Relaxed point defects in Ta3Ge (P42/n)

Each is one defect in a periodic cell, named by the atoms that it adds and removes. Nearby atoms may have rearranged, and its site needn't be the most stable one. Unless it was free, the lattice is the bulk crystal's, which may come from another functional.

One interstitial N atom (Ge16NTa48), relaxed in r2SCAN with the lattice free:
65
Lattice="-0.0179 -0.0197 10.5313 10.3256 -0.0243 5.2477 -0.0235 10.1906 5.2461" pbc="T T T"
Ta 2.696 0.997 2.446
Ge 0.458 2.252 2.797
Ta 5.56 0.635 3.983
Ge 2.272 4.629 5.05
Ge 2.886 0.445 5.051
Ta 1.061 2.339 5.39
Ta 4.096 2.715 5.405
Ta 0.39 5.774 6.44
Ta 3.451 6.657 6.357
Ta 1.656 8.648 6.383
Ta 9.665 0.342 6.644
Ta 5.772 4.717 6.604
Ta 6.698 1.67 6.733
Ta 8.77 3.393 6.713
Ta 2.788 0.994 7.705
Ta 2.357 4.055 7.693
Ge 5.625 7.371 7.665
Ge 4.653 2.841 8.035
Ta 7.897 6.133 7.952
Ge 0.515 2.191 8.109
Ta 1.539 6.769 9.006
Ta 3.576 8.496 8.981
Ta 4.483 5.482 9.055
Ta 0.595 9.793 9.102
Ta 9.963 4.478 9.206
Ta 5.554 0.628 9.276
Ta 8.611 1.544 9.34
Ta 6.845 3.572 9.268
Ge 2.879 0.443 10.333
Ge 2.305 4.61 10.327
Ta 6.162 7.44 10.312
Ta 9.272 7.859 10.293
Ge 8.038 5.584 10.564
Ta 1.053 2.343 10.714
Ta 4.142 2.686 10.656
Ge 7.394 9.69 10.678
Ta 3.425 6.667 11.633
Ta 1.658 8.657 11.631
Ta 0.373 5.716 11.719
Ta 4.755 9.542 11.716
Ta 5.629 4.733 11.844
Ta 9.692 0.344 11.895
Ta 9.027 3.4 11.906
Ta 6.773 1.801 12.015
N 7.239 3.877 12.713
Ge 5.642 7.315 12.943
Ta 2.349 4.059 12.967
Ge 9.781 7.87 12.953
Ta 7.89 5.95 13.225
Ge 4.577 2.776 13.307
Ta 7.53 9.134 13.312
Ta 1.543 6.773 14.249
Ta 3.603 8.49 14.265
Ta 4.459 5.466 14.361
Ta 0.634 9.782 14.361
Ta 10.006 4.43 14.536
Ta 8.65 1.466 14.694
Ta 6.793 3.455 14.656
Ta 6.183 7.452 15.598
Ta 9.225 7.807 15.594
Ge 8.011 5.504 15.88
Ge 7.406 9.751 15.958
Ta 4.754 9.581 17.005
Ge 9.818 7.901 18.188
Ta 7.55 9.155 18.534

One interstitial O atom (Ge16OTa48), relaxed in r2SCAN with the lattice free:
65
Lattice="-0.0062 0.0186 -10.4895 -10.2592 -0.0136 5.2387 0.0074 10.3253 5.2263" pbc="T T T"
Ta -0.641 0.416 -9.147
Ta -4.757 0.651 -6.501
Ta -0.382 4.548 -6.499
Ta -1.715 1.609 -6.422
Ta -3.45 3.626 -6.405
Ge -7.417 0.487 -5.445
Ta -1.035 7.919 -5.372
Ta -6.162 2.762 -5.104
Ge -2.272 5.648 -5.083
Ta -0.694 0.482 -3.862
Ta -4.495 4.789 -3.868
Ta -3.614 1.716 -3.782
Ta -1.58 3.48 -3.768
Ta -7.472 1.088 -2.82
Ta -7.874 4.137 -2.776
Ge -4.638 7.464 -2.809
Ge -0.445 8.054 -2.781
Ge -9.78 2.303 -2.483
Ge -5.604 2.905 -2.451
Ta -2.373 6.212 -2.47
Ta -2.726 9.302 -2.494
Ta -8.668 6.864 -1.477
Ta -6.655 8.635 -1.491
Ta -5.744 5.561 -1.398
Ta -4.748 0.637 -1.252
Ta -1.703 1.554 -1.17
Ta -3.443 3.585 -1.158
Ta -0.39 4.529 -1.241
Ge -7.401 0.49 -0.188
Ge -7.964 4.7 -0.181
Ta -1.071 7.799 -0.168
Ta -4.071 7.554 -0.149
Ta -9.225 2.454 0.123
Ta -6.175 2.757 0.146
Ge -2.869 9.869 0.122
Ge -2.312 5.576 0.171
Ta -6.818 6.738 1.124
Ta -8.559 8.772 1.092
Ta -9.871 5.793 1.215
Ta -5.513 9.684 1.197
Ta -4.53 4.757 1.373
Ta -3.58 1.684 1.457
Ta -1.555 3.434 1.464
Ta -7.531 1.032 2.441
Ta -7.86 4.122 2.45
Ge -4.66 7.461 2.438
Ge -0.49 7.928 2.536
Ta -2.727 9.28 2.726
Ge -9.783 2.309 2.776
Ge -5.605 2.856 2.781
Ta -2.436 6.157 2.764
Ta -8.669 6.793 3.707
Ta -9.581 10.043 3.731
Ta -5.762 5.547 3.838
Ta -6.691 8.611 3.755
Ge -7.977 4.656 5.066
Ta -4.08 7.553 5.065
Ta -9.229 2.395 5.374
Ge -2.849 9.832 5.377
O -10.115 9.338 5.51
Ta -6.784 6.678 6.368
Ta -9.877 5.764 6.452
Ta -8.463 8.767 6.523
Ta -5.501 9.675 6.452
Ta -9.645 9.925 9.059

One interstitial C atom (CGe16Ta48), relaxed in r2SCAN with the lattice free:
65
Lattice="-0.0815 0.0061 10.5463 10.2722 -0.0071 5.1922 0.0304 10.1945 -5.2668" pbc="T T T"
Ta 3.652 8.54 -1.577
Ta 1.618 6.788 -1.527
Ta 0.665 9.823 -1.374
Ge 2.301 4.627 -0.213
Ta 6.249 7.487 -0.238
Ge 7.408 9.784 0.135
Ta 1.07 2.354 0.174
Ta 3.666 6.677 0.844
Ta 1.727 8.603 1.18
Ta 4.788 9.6 1.199
Ta 5.818 4.723 1.341
Ta 0.445 5.809 1.273
Ta 2.748 1.04 2.43
Ge 5.655 7.405 2.404
Ge 9.834 7.932 2.408
Ta 2.337 4.171 2.472
C 2.488 6.567 2.496
Ge 4.628 2.888 2.745
Ta 7.902 6.136 2.734
Ta 7.58 9.197 2.735
Ge 0.485 2.268 2.837
Ta 3.469 8.433 3.701
Ta 4.374 5.553 3.77
Ta 0.565 9.862 3.906
Ta 5.504 0.668 3.974
Ta 9.904 4.479 3.987
Ta 8.586 1.563 4.06
Ta 6.807 3.584 4.068
Ta 1.225 6.814 4.066
Ta 6.125 7.445 5.044
Ge 2.85 0.461 5.069
Ge 2.21 4.616 5.125
Ta 9.254 7.849 5.051
Ta 4.083 2.749 5.362
Ge 8.007 5.589 5.391
Ge 7.381 9.713 5.394
Ta 1.003 2.337 5.469
Ta 3.387 6.651 6.407
Ta 1.635 8.706 6.449
Ta 4.721 9.552 6.442
Ta 9.623 0.401 6.616
Ta 5.758 4.716 6.591
Ta 0.3 5.681 6.599
Ta 6.692 1.72 6.715
Ta 8.746 3.437 6.696
Ta 2.666 1 7.726
Ta 2.359 4.047 7.744
Ge 5.599 7.349 7.662
Ge 9.728 7.999 7.676
Ge 4.624 2.808 8.005
Ta 7.888 6.124 8.013
Ta 7.459 9.202 8.027
Ge 0.414 2.278 8.109
Ta 4.502 5.444 9.035
Ta 5.475 0.606 9.232
Ta 8.557 1.54 9.342
Ta 6.783 3.544 9.334
Ta 9.825 4.417 9.269
Ge 2.822 0.452 10.315
Ta 9.114 7.905 10.379
Ta 4.057 2.743 10.625
Ge 7.953 5.566 10.671
Ta 9.573 0.392 11.885
Ta 6.596 1.693 11.968
Ta 8.64 3.407 11.998

One interstitial B atom (BGe16Ta48), relaxed in r2SCAN with the lattice free:
65
Lattice="-0.0037 -0.083 10.5633 10.1962 -0.0311 5.2778 0.0085 10.2736 5.1991" pbc="T T T"
Ta 2.735 1.012 2.498
Ge 0.441 2.242 2.791
Ta 5.531 0.711 4.094
Ge 2.24 4.608 5.02
Ge 2.871 0.457 5.116
Ta 1.022 2.338 5.434
B 6.533 2.605 5.361
Ta 4.132 2.749 5.405
Ta 1.712 8.67 6.333
Ta 0.387 5.741 6.439
Ta 3.427 6.61 6.359
Ta 5.794 4.647 6.596
Ta 9.585 0.302 6.671
Ta 8.574 3.357 6.682
Ta 6.639 1.404 7.083
Ta 2.337 4.028 7.689
Ge 5.583 7.355 7.663
Ta 2.733 0.949 7.787
Ta 7.844 6.107 8.022
Ge 0.439 2.185 8.098
Ge 4.605 2.804 8.097
Ta 1.554 6.775 9
Ta 3.573 8.553 8.985
Ta 4.466 5.464 9.079
Ta 0.661 9.864 9.083
Ta 9.804 4.426 9.247
Ta 5.424 0.507 9.395
Ta 6.769 3.478 9.406
Ta 8.525 1.441 9.456
Ge 2.256 4.592 10.31
Ta 6.128 7.469 10.324
Ta 9.185 7.791 10.333
Ge 2.783 0.386 10.415
Ta 0.971 2.344 10.695
Ta 4.023 2.644 10.695
Ge 7.924 5.531 10.664
Ge 7.387 9.722 10.674
Ta 3.388 6.645 11.61
Ta 1.675 8.688 11.64
Ta 0.377 5.712 11.726
Ta 4.707 9.535 11.723
Ta 5.644 4.715 11.812
Ta 9.531 0.286 11.984
Ta 6.629 1.618 12.021
Ta 8.69 3.37 11.976
Ge 5.549 7.329 12.936
Ge 9.782 7.958 12.931
Ta 2.32 4.002 12.952
Ta 7.888 6.176 13.235
Ge 4.611 2.806 13.318
Ta 7.482 9.105 13.316
Ta 6.823 3.853 14.335
Ta 4.383 5.466 14.339
Ta 1.523 6.725 14.269
Ta 3.532 8.499 14.283
Ta 0.596 9.805 14.382
Ta 9.85 4.447 14.52
Ta 8.416 1.536 14.725
Ta 6.108 7.381 15.595
Ta 9.198 7.83 15.584
Ge 7.999 5.561 15.96
Ge 7.336 9.676 15.964
Ta 4.699 9.519 17.026
Ge 9.696 7.901 18.23
Ta 7.43 9.161 18.59

One interstitial F atom (FGe16Ta48), relaxed in r2SCAN with the lattice free:
65
Lattice="-0.0006 0.0127 -10.4962 -10.2502 -0.0048 5.2477 -0.0014 10.347 5.2357" pbc="T T T"
Ta -0.618 0.41 -9.143
Ta -4.747 0.635 -6.483
Ta -0.387 4.531 -6.473
Ta -1.708 1.594 -6.401
Ta -3.447 3.615 -6.379
Ge -7.41 0.48 -5.434
Ta -1.034 7.911 -5.388
Ta -6.158 2.756 -5.083
Ge -2.278 5.647 -5.064
Ta -0.755 0.557 -3.795
Ta -3.614 1.704 -3.765
Ta -4.503 4.788 -3.846
Ta -1.588 3.483 -3.736
Ta -7.467 1.072 -2.808
Ta -7.874 4.134 -2.76
Ge -4.623 7.479 -2.773
Ge -0.45 8.046 -2.792
Ge -9.764 2.295 -2.452
Ta -2.704 9.322 -2.468
Ge -5.606 2.899 -2.429
Ta -2.374 6.215 -2.437
Ta -6.656 8.641 -1.465
Ta -5.743 5.566 -1.374
Ta -8.675 6.866 -1.444
Ta -4.741 0.634 -1.228
Ta -0.393 4.538 -1.217
Ta -1.702 1.57 -1.136
Ta -3.448 3.583 -1.138
Ge -7.408 0.477 -0.168
Ge -7.958 4.691 -0.156
Ta -1.131 7.752 -0.2
Ta -4.066 7.551 -0.112
Ta -9.227 2.439 0.159
Ta -6.169 2.743 0.173
Ge -2.325 5.552 0.204
Ge -2.859 9.872 0.152
Ta -8.551 8.776 1.106
Ta -9.86 5.795 1.241
Ta -6.812 6.736 1.155
Ta -5.515 9.69 1.221
Ta -4.531 4.753 1.404
Ta -3.575 1.678 1.485
Ta -1.546 3.427 1.495
Ta -7.55 1.032 2.459
Ta -7.846 4.134 2.483
Ge -4.654 7.466 2.469
Ge -0.481 7.953 2.512
Ge -9.775 2.34 2.817
Ge -5.604 2.844 2.808
Ta -2.421 6.166 2.79
Ta -2.727 9.293 2.759
Ta -8.667 6.823 3.738
Ta -9.539 10.042 3.676
Ta -6.679 8.628 3.785
Ta -5.746 5.551 3.87
Ge -7.964 4.683 5.093
Ta -4.083 7.572 5.098
Ta -9.216 2.423 5.404
Ge -2.846 9.849 5.406
F -10.132 9.384 5.547
Ta -6.768 6.696 6.41
Ta -9.875 5.778 6.477
Ta -5.503 9.696 6.488
Ta -8.383 8.767 6.589
Ta -9.658 9.945 9.093

One interstitial H atom (Ge16HTa48), relaxed in r2SCAN with the lattice free:
65
Lattice="0 0 -10.5051 -10.2599 -0.001 5.2526 0.001 10.2605 -5.2526" pbc="T T T"
Ge -0.479 7.987 -13.314
Ta -2.747 9.22 -12.975
Ta -0.392 4.484 -11.738
Ta -4.095 7.512 -10.664
Ta -1.032 7.876 -10.664
Ge -2.274 5.604 -10.33
Ge -2.861 9.782 -10.332
Ta -6.821 6.675 -9.375
Ta -8.576 8.704 -9.375
Ta -5.51 9.627 -9.285
Ta -0.642 0.38 -9.115
Ta -4.497 4.739 -9.115
Ta -3.58 1.686 -9.021
Ta -1.559 3.434 -9.021
Ge -4.659 7.393 -8.061
Ge -0.485 7.984 -8.051
Ta -7.883 4.087 -8.038
Ge -5.608 2.853 -7.705
Ta -2.391 6.16 -7.722
Ta -2.757 9.222 -7.724
Ta -8.732 6.781 -6.787
Ta -6.666 8.598 -6.787
Ta -5.761 5.499 -6.651
Ta -9.637 9.88 -6.651
Ta -4.748 0.63 -6.491
Ta -0.391 4.49 -6.491
Ta -1.696 1.546 -6.396
Ta -3.443 3.573 -6.396
Ge -7.407 0.47 -5.431
Ge -7.992 4.65 -5.427
Ta -4.106 7.504 -5.411
H -7.699 7.69 -5.438
Ta -1.043 7.868 -5.411
Ta -9.227 2.38 -5.096
Ta -6.165 2.738 -5.098
Ge -2.277 5.598 -5.079
Ge -2.864 9.776 -5.078
Ta -6.817 6.64 -4.06
Ta -8.581 8.739 -4.06
Ta -9.889 5.754 -4.017
Ta -5.509 9.625 -4.017
Ta -0.645 0.381 -3.86
Ta -4.494 4.738 -3.86
Ta -3.584 1.686 -3.766
Ta -1.555 3.434 -3.766
Ta -7.516 1.032 -2.785
Ta -7.881 4.089 -2.783
Ge -4.653 7.396 -2.799
Ge -9.791 2.266 -2.453
Ta -2.381 6.158 -2.471
Ge -5.608 2.855 -2.449
Ta -8.718 6.817 -1.483
Ta -6.68 8.562 -1.483
Ta -5.76 5.506 -1.385
Ta -9.638 9.873 -1.385
Ta -4.746 0.636 -1.232
Ta -1.697 1.545 -1.139
Ta -3.442 3.574 -1.139
Ge -7.407 0.468 -0.174
Ge -7.992 4.649 -0.179
Ta -9.234 2.38 0.155
Ta -6.171 2.739 0.156
Ta -9.887 5.753 1.22
Ta -7.518 1.03 2.469
Ge -9.791 2.264 2.803

One interstitial P atom (Ge16PTa48), relaxed in r2SCAN with the lattice free:
65
Lattice="-0.0101 -0.1015 10.5692 10.2247 -0.0383 5.2742 0.0072 10.2981 5.1838" pbc="T T T"
Ta 2.75 1.005 2.519
Ge 0.451 2.226 2.8
Ta 5.497 0.638 4.084
Ge 2.215 4.633 5.011
Ge 2.858 0.436 5.142
P 6.543 2.607 5.33
Ta 1.018 2.346 5.428
Ta 4.048 2.768 5.379
Ta 1.722 8.684 6.321
Ta 0.383 5.75 6.436
Ta 3.429 6.627 6.358
Ta 5.764 4.717 6.593
Ta 9.635 0.288 6.659
Ta 8.657 3.379 6.735
Ta 6.731 1.32 7.184
Ta 2.348 4.029 7.69
Ge 5.592 7.379 7.668
Ta 2.732 0.93 7.81
Ta 7.856 6.123 8.014
Ge 0.453 2.191 8.086
Ge 4.627 2.785 8.081
Ta 1.549 6.782 8.996
Ta 3.569 8.562 8.985
Ta 4.481 5.475 9.079
Ta 0.659 9.881 9.081
Ta 9.822 4.424 9.234
Ta 5.416 0.471 9.415
Ta 6.789 3.467 9.408
Ta 8.559 1.433 9.479
Ge 2.267 4.596 10.308
Ta 6.149 7.48 10.331
Ta 9.218 7.783 10.312
Ge 2.772 0.367 10.436
Ge 7.428 9.729 10.638
Ta 0.97 2.346 10.692
Ta 4.019 2.627 10.674
Ge 7.939 5.528 10.658
Ta 3.394 6.661 11.607
Ta 1.677 8.688 11.645
Ta 0.38 5.716 11.716
Ta 4.717 9.543 11.724
Ta 5.628 4.724 11.775
Ta 9.558 0.266 11.988
Ta 6.629 1.595 12.003
Ta 8.709 3.353 11.97
Ta 2.297 3.983 12.948
Ge 5.565 7.33 12.94
Ge 9.831 7.983 12.908
Ta 7.959 6.217 13.222
Ge 4.605 2.793 13.296
Ta 7.518 9.102 13.294
Ta 6.841 3.966 14.2
Ta 4.348 5.472 14.326
Ta 1.516 6.726 14.266
Ta 3.524 8.5 14.279
Ta 0.593 9.808 14.373
Ta 9.885 4.441 14.512
Ta 8.472 1.49 14.648
Ta 6.12 7.365 15.6
Ta 9.221 7.822 15.569
Ge 7.352 9.67 15.945
Ge 8.025 5.553 15.956
Ta 4.697 9.509 17.019
Ge 9.717 7.894 18.216
Ta 7.454 9.152 18.568

One interstitial Ni atom (Ge16NiTa48), relaxed in r2SCAN with the lattice free:
65
Lattice="0 0 -10.6276 -10.2526 0 5.3138 0 10.2526 -5.3137" pbc="T T T"
Ge -0.463 7.968 -13.496
Ta -2.72 9.206 -13.115
Ta -0.376 4.506 -11.879
Ta -4.091 7.472 -10.828
Ta -1 7.884 -10.828
Ge -2.242 5.607 -10.44
Ge -2.848 9.748 -10.44
Ta -6.775 6.626 -9.497
Ta -8.555 8.648 -9.535
Ta -5.484 9.559 -9.439
Ta -0.606 0.362 -9.222
Ta -4.427 4.739 -9.173
Ta -3.516 1.668 -9.076
Ta -1.494 3.448 -9.115
Ge -4.616 7.375 -8.171
Ge -0.475 7.981 -8.171
Ta -7.841 4.061 -8.14
Ta -2.339 6.132 -7.783
Ta -2.751 9.223 -7.783
Ge -5.547 2.859 -7.711
Ta -8.673 6.833 -6.879
Ta -6.63 8.582 -6.851
Ta -9.593 9.838 -6.752
Ta -5.717 5.508 -6.732
Ta -4.715 0.597 -6.566
Ta -0.385 4.473 -6.545
Ta -1.641 1.51 -6.447
Ta -3.39 3.552 -6.418
Ge -7.364 0.427 -5.587
Ge -7.979 4.676 -5.587
Ta -4.074 7.503 -5.497
Ta -1.017 7.853 -5.497
Ta -9.182 2.382 -5.157
Ta -6.162 2.721 -5.157
Ge -2.255 5.595 -5.116
Ge -2.836 9.76 -5.116
Ta -6.788 6.707 -4.221
Ta -8.568 8.729 -4.183
Ta -9.859 5.796 -4.125
Ta -5.482 9.617 -4.076
Ta -0.664 0.364 -3.859
Ta -4.485 4.741 -3.908
Ta -3.597 1.655 -3.801
Ta -1.575 3.435 -3.762
Ta -7.514 0.861 -3.007
Ta -7.829 4.241 -3.007
Ge -4.628 7.387 -2.868
Ge -9.743 2.258 -2.493
Ge -5.6 2.845 -2.493
Ta -2.37 6.149 -2.487
Ta -6.671 8.522 -1.566
Ta -8.713 6.774 -1.537
Ta -5.75 5.517 -1.439
Ta -9.626 9.847 -1.418
Ni -7.672 2.551 -1.335
Ta -4.706 0.63 -1.231
Ta -1.701 1.55 -1.104
Ta -3.449 3.593 -1.133
Ge -7.378 0.48 -0.176
Ge -7.965 4.623 -0.176
Ta -9.362 2.394 0.338
Ta -5.982 2.709 0.338
Ta -9.861 5.738 1.238
Ta -7.502 1.041 2.487
Ge -9.796 2.244 2.917
